Relaxed structures from a DFT study of the 180° domain wall on (100) in tetragonal PbTiO3

They can include metastable forms and reference structures, such as a clean host or a free molecule. Learned potentials proposed many of the starting structures, and made any amorphous part.

The unit cell (3 O, 1 Pb and 1 Ti atoms), relaxed in r2SCAN+rVV10:
5
Lattice="3.8362 0 0 0 3.8362 0 0 0 4.3381" pbc="T T T"
Pb 0 0 0.315
O 1.918 0 1.9
O 0 1.918 1.9
Ti 1.918 1.918 2.313
O 1.918 1.918 4.069

The unit cell (3 O, 1 Pb and 1 Ti atoms), relaxed in r2SCAN:
5
Lattice="3.8035 0 0 0 3.8035 0 0 0 4.6055" pbc="T T T"
Pb 0 0 0.42
O 1.902 0 1.995
O 0 1.902 1.995
Ti 1.902 1.902 2.497
O 1.902 1.902 4.237

The unit cell (3 O, 1 Pb and 1 Ti atoms), relaxed in PBEsol:
5
Lattice="3.8188 0 0 0 3.8188 0 0 0 4.4289" pbc="T T T"
Pb 0 0 0.351
O 1.909 0 1.933
O 0 1.909 1.933
Ti 1.909 1.909 2.376
O 1.909 1.909 4.127
